Relaxed structures from a DFT study of these cases:
- the sublimation Al2(OtBu)2(Me)2Cl2(s) → Al2(OtBu)2(Me)2Cl2(g); molecular crystal, 2 formula units per primitive cell, hypothetical packing copied from the Ga analogue
- the sublimation 1/2 Al2(OtBu)2(Me)2Cl2(s) → AlC5ClH12O(g); molecular crystal, 2 formula units per primitive cell, hypothetical packing copied from the Ga analogue
- solid Al2(OtBu)2(Me)2Cl2; molecular crystal, 2 formula units per primitive cell, hypothetical packing copied from the Ga analogue
- gaseous Al2(OtBu)2(Me)2Cl2; 2 formula units per primitive cell, hypothetical packing copied from the Ga analogue
- gaseous AlC5ClH12O, the monomer of Al2(OtBu)2(Me)2Cl2; 2 formula units per primitive cell, hypothetical packing copied from the Ga analogue

They can include metastable forms, forms that only their symmetry keeps from distorting, and reference structures, such as a clean host or a free molecule. Many lattices were held, and may come from another functional.

The crystal (AlC5ClH12O), relaxed in rev-vdW-DF2 with the lattice free:
{"group": "P2_1/c", "cell": {"a": 7.033, "b": 15.034, "c": 9.744, "beta": 125.97}, "sites": [["Al", "4e", 0.3701, 0.0336, 0.835], ["C", "4e", 0.072, 0.646, 0.4149], ["C", "4e", 0.1529, 0.6614, 0.1967], ["C", "4e", 0.2617, 0.6533, 0.3851], ["C", "4e", 0.4315, 0.7296, 0.4853], ["C", "4e", 0.4481, 0.0344, 0.6737], ["Cl", "4e", 0.0389, 0.0948, 0.7482], ["H", "4e", 0.0331, 0.6054, 0.1245], ["H", "4e", 0.0348, 0.2072, 0.1299], ["H", "4e", 0.0437, 0.0889, 0.1551], ["H", "4e", 0.0496, 0.7232, 0.1468], ["H", "4e", 0.1494, 0.6373, 0.5503], ["H", "4e", 0.2894, 0.6633, 0.1745], ["H", "4e", 0.3173, 0.5023, 0.0569], ["H", "4e", 0.3366, 0.7066, 0.9427], ["H", "4e", 0.3788, 0.5041, 0.773], ["H", "4e", 0.4277, 0.231, 0.0325], ["H", "4e", 0.4544, 0.1027, 0.6348], ["H", "4e", 0.4866, 0.2228, 0.8777], ["O", "4e", 0.4014, 0.5702, 0.4465]]}

A free molecule (2 Al, 10 C, 2 Cl, 24 H and 2 O atoms), relaxed in rev-vdW-DF2:
40
pbc="F F F"
H -3.086 1.406 1.085
H -3.398 2.967 0.292
H -1.922 2.746 1.278
H -2.215 0.67 -2.504
H -3.576 1.713 -1.997
H -3.255 0.186 -1.134
H -1.938 3.7 -1.699
H -0.633 2.637 -2.269
H -0.483 3.478 -0.69
H 3.086 -1.406 -1.085
H 3.398 -2.967 -0.292
H 1.922 -2.746 -1.278
H 2.215 -0.67 2.504
H 3.576 -1.713 1.997
H 3.255 -0.186 1.134
H 1.938 -3.7 1.699
H 0.633 -2.637 2.269
H 0.483 -3.478 0.69
H -2.267 -2.223 -0.297
H -3.258 -1.408 0.934
H -2.137 -2.685 1.417
H 2.267 2.223 0.297
H 3.258 1.408 -0.934
H 2.137 2.685 -1.417
Cl -0.578 0.227 2.986
Cl 0.578 -0.227 -2.986
O -0.798 0.869 -0.239
O 0.798 -0.869 0.239
C -2.607 2.255 0.571
C -2.781 1.042 -1.637
C -1.181 2.971 -1.373
C 2.607 -2.255 -0.571
C 2.781 -1.042 1.637
C 1.181 -2.971 1.373
C -1.861 1.795 -0.678
C 1.861 -1.795 0.678
C -2.259 -1.83 0.733
C 2.259 1.83 -0.733
Al -0.849 -0.508 0.99
Al 0.849 0.508 -0.99

A free molecule (1 Al, 5 C, 1 Cl, 12 H and 1 O atoms), relaxed in rev-vdW-DF2:
20
pbc="F F F"
H -1.937 0.381 -3.197
H -0.823 1.593 -3.885
H -2.235 2.125 -2.966
H 0.171 -2.608 0.058
H 0.268 -2.46 1.837
H -1.255 -2.071 0.986
H 2.13 0.573 0.51
H 2.306 -0.881 1.529
H 2.147 -1.052 -0.24
H 0.208 -0.09 2.895
H 0.109 1.334 1.825
H -1.302 0.248 2.005
Cl 0.648 3.067 -0.78
O -0.318 -0.074 -0.445
Al -0.402 1.327 -1.386
C -1.453 1.351 -3.015
C -0.158 -2.015 0.924
C 1.811 -0.474 0.634
C -0.203 0.286 1.945
C 0.288 -0.56 0.766
